Relaxed structures from a DFT study of interstitial H in amorphous InGaZnO4 of low density (5.24 g/cm³)

They can include metastable forms and reference structures, such as a clean host or a free molecule. Learned potentials proposed many of the starting structures, and made any amorphous part.

A periodic cell (Ga24HIn24O96Zn24, charge -1), relaxed in r2SCAN:
169
Lattice="13.1922 0 0 0 13.1922 0 0 0 13.1922" pbc="T T T"
O 3.643 1.824 0.018
O 11.55 2.633 0.301
Ga 8.209 0.801 0.414
O 9.844 6.768 0.448
O 6.2 8.291 0.393
In 11.569 0.47 0.527
O 12.279 11.689 0.471
O 2.69 12.609 0.465
Zn 12.932 3.954 0.749
O 0.498 0.806 1.002
O 7.234 5.306 0.971
Ga 9.984 3.29 1.102
O 12.929 5.925 1.175
Zn 7.159 11.257 1.389
O 8.524 2.272 1.465
O 1.434 9.786 1.51
In 1 11.854 1.493
O 5.324 12.168 1.623
O 3.304 4.603 1.726
Zn 4.468 6.231 1.727
O 8.313 12.739 1.75
In 4.03 0.558 1.942
O 2.733 7.29 1.98
In 10.963 6.404 2.167
Zn 5.995 8.575 2.326
Zn 0.967 2.106 2.352
In 1.522 5.663 2.437
O 10.552 4.333 2.47
O 10.958 0.439 2.571
O 4.279 9.507 2.621
Ga 7.523 5.785 2.683
O 0.449 3.875 2.79
Ga 2.568 8.954 2.767
O 5.442 1.947 2.919
O 2.738 1.832 2.958
Zn 7.347 2.382 2.978
Zn 4.021 3.337 3.009
O 5.864 6.686 2.987
O 6.928 10.161 2.966
Ga 9.283 13.067 3.311
O 9.099 6.493 3.354
O 0.22 11.969 3.411
O 3.217 12.355 3.469
O 7.223 4.205 3.627
O 11.966 7.589 3.615
In 4.973 11.172 3.632
Ga 12.263 0.132 3.861
O 0.333 1.461 4.193
O 8.431 1.226 4.291
Zn 10.006 4.822 4.305
O 9.269 11.546 4.293
O 1.375 6.284 4.419
O 1.835 9.263 4.441
Zn 8.185 9.884 4.431
O 4.092 4.368 4.605
Zn 11.413 9.016 4.646
In 2.245 0.497 4.721
Zn 5.072 5.998 4.719
H 6.77 12.907 4.7
O 5.805 12.911 4.81
Zn 5.311 1.66 4.904
In 13.167 3.439 4.926
O 11.862 5.05 4.947
Ga 12.825 6.562 4.92
Zn 0.787 10.822 4.918
O 11.259 0.045 5.339
O 7.295 8.329 5.322
O 4.307 7.631 5.359
Ga 7.316 4.175 5.458
O 9.794 9.359 5.532
O 5.266 10.441 5.602
In 2.316 7.676 5.708
O 3.584 1.695 5.766
O 12.318 10.243 5.794
Zn 10.574 11.434 5.785
O 8.973 4.82 5.855
Zn 8.197 6.704 5.933
O 6.704 2.543 5.995
Ga 5.651 8.699 6
Ga 8.145 1.376 6.15
Ga 3.335 3.534 6.071
O 6.41 5.652 6.122
O 1.457 12.272 6.077
O 1.559 3.928 6.199
O 0.114 7.467 6.503
O 12.374 2.716 6.765
In 5.63 12.062 6.933
O 7.521 13.058 6.939
In 11.332 1.045 7.146
O 9.422 2.121 7.309
Ga 9.326 9.049 7.265
O 4.319 3.99 7.517
Zn 12.498 9.164 7.504
O 9.039 7.281 7.593
O 7.99 10.313 7.64
O 10.437 12.363 7.691
O 2.569 7.156 7.785
Zn 0.563 3.443 7.853
Zn 5.989 4.936 7.884
O 5.62 8.495 7.88
Ga 1.182 12.207 7.863
Ga 0.834 6.7 8.126
O 10.73 9.603 8.342
Zn 8.551 12.144 8.257
O 13.02 0.223 8.476
O 0.329 10.658 8.535
Ga 9.161 3.409 8.662
O 7.714 4.563 8.716
Ga 6.896 9.43 8.819
O 0.177 5.186 8.859
O 2.613 12.54 8.905
O 1.803 2.829 9.195
In 4.16 7.697 9.173
O 13.119 7.931 9.169
In 11.631 11.535 9.179
O 10.295 4.78 9.433
O 4.978 5.721 9.433
In 4.29 11.382 9.442
In 3.729 3.865 9.473
In 8.763 6.364 9.484
O 3.155 9.524 9.576
Zn 2.655 1.076 9.68
O 4.357 1.919 9.884
Zn 11.887 6.2 9.879
O 8.049 8.47 9.875
In 1.15 9.33 10.137
O 6.189 10.535 10.082
O 8.51 12.515 10.145
Ga 12.955 0.965 10.23
O 9.515 2.293 10.172
Zn 9.948 9.211 10.174
O 12.446 2.698 10.367
O 11.449 13.158 10.617
O 10.459 7.285 10.658
Ga 9.672 0.565 10.791
In 0.828 4.022 10.802
O 11.478 10.299 10.803
O 2.694 4.847 11.013
O 5.359 7.888 11.002
O 1.315 0.733 11.189
In 10.834 3.671 11.223
Zn 6.888 12.161 11.199
O 4.729 12.558 11.232
In 5.761 5.684 11.409
O 7.771 6.147 11.393
O 12.452 5.255 11.604
In 5.189 1.596 11.705
In 7.171 9.071 11.83
O 5.208 3.738 11.88
O 1.459 7.807 11.893
O 0.898 10.46 11.903
O 9.191 9.36 12.183
O 6.93 0.725 12.333
Ga 10.366 8.009 12.421
Ga 12.273 10.353 12.422
O 9.771 0.587 12.644
Zn 13.139 6.867 12.637
O 9.503 4.125 12.705
Ga 4.6 8.04 12.697
O 6.63 10.932 12.743
O 3.609 9.565 12.786
Ga 1.861 1.184 12.887
O 1.309 3.202 12.884
In 3.355 4.087 12.88
Ga 8.512 5.632 12.979
O 4.343 6.229 12.962
O 12.013 8.571 13.006
Ga 1.804 9.225 12.992
In 4.485 11.457 13.012

A periodic cell (Ga24HIn24O96Zn24, charge -1), relaxed in HSE06:
169
Lattice="13.1922 0 0 0 13.1922 0 0 0 13.1922" pbc="T T T"
O 3.642 1.809 0.021
O 11.559 2.614 0.35
Ga 8.222 0.809 0.407
O 9.854 6.75 0.427
O 6.182 8.313 0.37
O 12.283 11.697 0.45
In 11.566 0.47 0.548
O 2.682 12.603 0.477
Zn 12.938 3.944 0.765
O 0.499 0.802 1.002
O 7.249 5.309 0.96
Ga 9.996 3.29 1.11
O 12.94 5.921 1.177
Zn 7.153 11.274 1.395
O 8.534 2.274 1.46
O 1.443 9.795 1.492
In 0.983 11.853 1.477
O 5.304 12.161 1.622
O 3.299 4.603 1.718
Zn 4.456 6.235 1.71
O 8.32 12.747 1.742
In 4.029 0.548 1.957
O 2.722 7.283 1.998
In 10.959 6.399 2.147
Zn 5.986 8.582 2.309
Zn 0.978 2.094 2.362
In 1.522 5.658 2.442
O 10.56 4.344 2.465
O 10.966 0.414 2.582
O 4.272 9.505 2.64
Ga 7.527 5.782 2.669
O 0.465 3.869 2.799
Ga 2.562 8.954 2.757
O 5.442 1.939 2.923
O 2.746 1.819 2.961
Zn 7.351 2.376 2.975
Zn 4.018 3.333 3.008
O 5.866 6.682 2.968
O 6.921 10.163 2.966
O 9.104 6.494 3.315
Ga 9.286 13.051 3.309
O 0.235 11.97 3.399
O 3.25 12.37 3.501
O 7.238 4.205 3.618
O 11.943 7.559 3.62
In 4.973 11.164 3.64
Ga 12.276 0.123 3.865
O 0.343 1.452 4.2
O 8.432 1.202 4.295
Zn 10.019 4.856 4.306
O 9.294 11.526 4.275
O 1.371 6.288 4.415
O 1.839 9.255 4.435
Zn 8.184 9.872 4.428
O 4.092 4.368 4.603
Zn 11.394 9.007 4.632
In 2.254 0.494 4.732
Zn 5.079 6.002 4.713
H 6.775 12.908 4.721
O 5.814 12.897 4.829
Zn 5.315 1.643 4.907
In 13.172 3.425 4.93
Ga 12.824 6.549 4.919
Zn 0.794 10.822 4.915
O 11.877 5.031 4.958
O 11.281 0.035 5.345
O 7.287 8.327 5.341
Ga 7.323 4.176 5.444
O 4.305 7.623 5.378
O 9.789 9.349 5.542
O 5.265 10.441 5.606
In 2.316 7.671 5.693
O 3.583 1.698 5.758
O 8.966 4.839 5.844
O 12.32 10.228 5.772
Zn 10.587 11.427 5.78
O 6.72 2.544 5.979
Zn 8.168 6.701 5.985
Ga 5.643 8.702 6.006
Ga 3.337 3.533 6.062
O 6.401 5.63 6.125
O 1.461 12.275 6.08
Ga 8.147 1.371 6.151
O 1.56 3.913 6.189
O 0.11 7.461 6.495
O 12.382 2.699 6.762
In 5.642 12.047 6.94
O 7.516 13.062 6.947
In 11.337 1.039 7.139
O 9.428 2.117 7.306
Ga 9.327 9.053 7.274
O 4.302 3.974 7.524
Zn 12.499 9.177 7.498
O 9.024 7.293 7.625
O 7.998 10.31 7.67
O 10.448 12.366 7.695
Zn 0.561 3.458 7.849
O 2.564 7.177 7.773
Zn 5.978 4.91 7.891
O 5.622 8.5 7.886
Ga 1.188 12.219 7.867
Ga 0.833 6.714 8.114
O 10.734 9.606 8.34
Zn 8.559 12.154 8.262
O 13.031 0.235 8.475
O 0.326 10.675 8.544
Ga 9.155 3.405 8.659
O 7.719 4.561 8.704
Ga 6.895 9.425 8.835
O 0.187 5.202 8.852
O 2.631 12.546 8.893
O 1.787 2.829 9.205
In 4.165 7.696 9.157
O 13.139 7.95 9.161
In 11.634 11.539 9.179
O 10.288 4.782 9.426
O 4.953 5.711 9.438
In 4.299 11.382 9.439
In 3.698 3.864 9.464
In 8.757 6.358 9.495
O 3.165 9.523 9.568
Zn 2.665 1.073 9.697
O 4.349 1.949 9.924
Zn 11.89 6.206 9.874
O 8.036 8.465 9.898
In 1.174 9.33 10.121
O 6.187 10.526 10.097
O 8.496 12.55 10.145
Ga 12.958 0.973 10.226
O 9.518 2.303 10.171
Zn 9.935 9.209 10.174
O 12.447 2.7 10.404
O 11.445 13.175 10.582
O 10.452 7.287 10.654
Ga 9.678 0.575 10.79
In 0.826 4.018 10.815
O 11.412 10.348 10.815
O 2.692 4.815 11.025
O 5.351 7.881 10.983
O 1.311 0.736 11.193
In 10.829 3.688 11.199
Zn 6.879 12.182 11.199
O 4.727 12.559 11.228
In 5.741 5.682 11.407
O 7.758 6.088 11.375
O 12.46 5.262 11.588
In 5.197 1.624 11.727
In 7.158 9.104 11.832
O 5.217 3.749 11.938
O 1.46 7.823 11.892
O 0.874 10.452 11.87
O 9.168 9.345 12.202
O 6.925 0.747 12.345
Ga 10.353 8.009 12.417
Ga 12.256 10.356 12.404
O 9.784 0.588 12.643
Zn 13.144 6.874 12.641
O 9.538 4.122 12.706
Ga 4.592 8.052 12.668
O 6.623 10.952 12.745
O 3.609 9.583 12.774
Ga 1.861 1.175 12.891
O 1.314 3.199 12.892
In 3.352 4.072 12.888
O 4.335 6.249 12.948
Ga 8.519 5.613 12.961
O 12.001 8.579 12.985
Ga 1.804 9.248 12.971
In 4.483 11.471 13.005
